Relaxed surfaces of ScWB4 (Pbam)

Miller indices refer to the conventional cell with roughly a = 5.9 Å, b = 11.4 Å, c = 3.4 Å. A slab's termination, or an adsorbate's site, needn't be the most stable one. Unless it was free, the lattice is the bulk crystal's, which may come from another functional.

A (211) slab (80 B, 20 Sc and 20 W atoms), relaxed in r2SCAN:
120
Lattice="9.2035 0 0 2.7002 11.6066 0 0 0 24.9784" pbc="T T F"
B 3.553 5.502 7.53
B 3.637 7.128 7.569
B 11.809 11.532 7.618
B 7.618 7.4 7.728
B 6.978 11.37 7.744
B 4.05 1.434 7.791
B 7.927 5.773 7.76
W 5.737 6.268 7.846
B 2.937 8.566 7.827
W 2.175 0.313 7.872
Sc 10.354 6.863 7.921
Sc 6.91 1.123 7.981
B 8.738 3.017 8.086
B 4.556 4.351 8.199
B 3.504 10.169 8.185
B 9.517 1.548 8.32
W 10.464 9.839 8.35
Sc 2.284 3.236 8.363
Sc 5.922 9.183 8.377
B 4.959 2.654 8.506
B 9.028 4.657 8.479
B 8.537 8.612 8.481
B 8.234 10.479 8.463
W 6.815 4.006 8.576
W 3.307 5.83 9.741
B 1.639 1.156 9.801
B 10.188 5.141 9.765
B 5.253 7.082 9.834
B 4.59 10.896 9.775
B 9.26 11.151 9.836
B 5.583 5.411 9.904
B 9.75 8.261 9.914
W 11.634 11.538 9.901
B 6.223 2.49 10.104
Sc 4.215 0.636 10.154
Sc 7.854 6.44 10.169
B 10.504 6.801 10.462
Sc 3.311 8.758 10.542
B 6.97 1.063 10.633
Sc 8.858 2.886 10.607
W 4.337 3.624 10.563
W 7.886 9.426 10.576
B 10.193 9.818 10.621
B 1.992 4.039 10.687
B 6.545 4.22 10.779
B 5.929 8.237 10.846
B 5.62 10.01 10.799
B 2.353 2.314 10.853
B 2.909 4.946 11.924
B 2.531 6.664 11.851
B 8.186 0.707 11.986
B 11.162 10.511 11.955
B 7.537 4.683 12.109
W 9.789 5.315 12.092
B 6.594 10.707 12.087
W 8.921 11.095 12.129
B 3.581 2.15 12.215
B 7.136 7.856 12.181
Sc 1.582 0.212 12.309
Sc 5.238 6.046 12.268
Sc 6.171 2.464 12.71
Sc 9.827 8.298 12.669
B 4.273 0.654 12.797
B 7.828 6.36 12.764
W 5.188 9.022 12.849
W 1.619 3.195 12.886
B 3.871 3.827 12.87
B 7.515 9.41 12.892
B 3.223 7.803 12.993
B 2.947 9.606 13.023
B 8.878 1.846 13.127
B 8.5 3.564 13.054
B 5.48 0.273 14.132
B 9.056 6.196 14.125
B 4.864 4.29 14.2
B 8.489 10.106 14.18
B 9.417 4.471 14.291
B 4.439 7.447 14.346
W 7.072 4.886 14.416
Sc 2.551 5.624 14.371
B 3.916 10.298 14.357
W 6.223 10.691 14.402
Sc 10.798 11.358 14.437
B 0.905 1.709 14.517
Sc 3.555 2.07 14.81
Sc 7.194 7.874 14.825
B 5.186 6.02 14.875
B 1.659 0.249 15.064
B 6.156 1.428 15.145
B 5.826 3.099 15.074
W 2.476 8.579 15.078
B 4.849 8.966 15.142
W 8.102 2.68 15.238
B 1.221 3.369 15.214
B 9.77 7.354 15.177
B 9.519 9.221 15.203
W 4.594 4.504 16.403
B 2.381 3.853 16.499
B 6.45 5.856 16.472
B 5.875 9.637 16.516
B 5.572 11.505 16.497
Sc 9.125 5.274 16.616
W 3.646 10.278 16.629
Sc 8.187 10.933 16.602
B 1.892 6.962 16.658
B 6.852 4.159 16.78
B 10.605 9.948 16.793
B 2.671 5.493 16.893
Sc 4.499 7.387 16.997
Sc 1.055 1.647 17.057
W 5.672 2.242 17.133
W 9.234 8.197 17.107
B 3.482 2.737 17.218
B 7.359 7.076 17.187
B 7.131 8.747 17.234
B 11.172 11.55 17.151
B 3.791 1.11 17.251
B 7.772 1.382 17.409
B 7.856 3.008 17.449
B 2.3 8.585 17.36

A (041) slab (80 B, 20 Sc and 20 W atoms), relaxed in r2SCAN:
120
Lattice="5.9161 0 0 0 18.1216 0 0 0 24.8669" pbc="T T F"
B 5.13 4.361 7.547
B 3.744 13.422 7.547
B 0.725 5.022 7.653
B 0.07 8.748 7.749
B 4.3 8.706 7.731
B 2.233 14.083 7.653
B 2.888 17.809 7.749
B 4.574 17.767 7.731
Sc 3.689 2.279 7.917
B 2.244 4.38 7.889
W 5.219 6.69 7.86
Sc 5.185 11.34 7.917
B 0.714 13.441 7.889
W 3.656 15.751 7.86
B 3.691 5.072 8.249
B 5.183 14.133 8.249
W 0.781 2.865 8.262
Sc 2.215 7.301 8.294
W 2.177 11.926 8.262
Sc 0.743 16.362 8.294
B 1.729 0.744 8.444
B 5.75 0.692 8.421
B 1.229 9.805 8.444
B 3.124 9.753 8.421
B 5.227 1.808 9.75
B 4.127 6.24 9.701
B 3.647 10.868 9.75
B 4.747 15.301 9.701
W 5.165 4.226 9.826
W 3.71 13.287 9.826
B 2.195 1.912 9.898
B 0.062 6.343 9.855
B 0.763 10.973 9.898
B 2.896 15.403 9.855
Sc 5.172 8.766 10.128
Sc 3.702 17.827 10.128
W 0.787 0.204 10.538
B 3.743 2.414 10.463
Sc 2.21 4.621 10.481
W 2.171 9.265 10.538
B 5.131 11.474 10.463
Sc 0.748 13.682 10.481
B 0.715 2.559 10.568
B 2.243 11.62 10.568
B 3.031 7.086 10.721
B 5.843 16.147 10.721
B 1.207 7.153 10.825
B 1.751 16.214 10.825
B 4.201 3.561 11.839
B 4.674 12.622 11.839
B 0.15 3.608 11.924
B 2.808 12.669 11.924
W 5.14 1.456 12.043
B 3.64 8.15 12.005
W 3.734 10.517 12.043
B 5.235 17.21 12.005
B 0.781 8.294 12.165
B 2.177 17.355 12.165
Sc 5.156 6.081 12.267
Sc 3.718 15.142 12.267
Sc 2.198 1.902 12.6
Sc 0.76 10.962 12.6
B 5.135 8.75 12.702
B 3.739 17.81 12.702
W 2.182 6.527 12.823
W 0.776 15.588 12.823
B 3.108 4.375 12.943
B 2.276 8.894 12.862
B 5.766 13.436 12.943
B 0.682 17.955 12.862
B 1.243 4.422 13.028
B 1.716 13.483 13.028
B 4.165 0.83 14.042
B 4.709 9.891 14.042
B 0.073 0.897 14.146
B 2.885 9.958 14.146
B 3.673 5.424 14.299
W 3.745 7.779 14.329
B 5.201 14.485 14.299
W 5.129 16.84 14.329
Sc 5.168 3.362 14.386
B 0.785 5.57 14.404
Sc 3.706 12.423 14.386
B 2.173 14.63 14.404
Sc 0.744 8.277 14.739
Sc 2.214 17.338 14.739
B 3.02 1.641 15.012
W 2.207 3.757 15.04
B 5.153 6.071 14.969
B 5.854 10.701 15.012
W 0.752 12.817 15.04
B 3.721 15.132 14.969
B 2.269 6.175 15.117
B 0.689 15.236 15.117
B 1.169 1.743 15.166
B 1.789 10.803 15.166
B 4.687 7.239 16.423
B 2.792 7.291 16.445
B 4.187 16.3 16.423
B 0.166 16.352 16.445
Sc 5.173 0.682 16.573
B 0.733 2.911 16.617
W 3.739 5.118 16.605
Sc 3.701 9.743 16.573
B 2.225 11.971 16.617
W 5.136 14.179 16.605
Sc 0.731 5.704 16.949
Sc 2.227 14.765 16.949
W 2.261 1.293 17.007
B 5.202 3.603 16.978
W 0.698 10.353 17.007
B 3.672 12.664 16.978
B 1.616 8.338 17.136
B 5.846 8.295 17.118
B 1.342 17.399 17.136
B 3.028 17.356 17.118
B 3.683 2.961 17.214
B 5.191 12.022 17.214
B 2.172 3.622 17.32
B 0.786 12.683 17.32
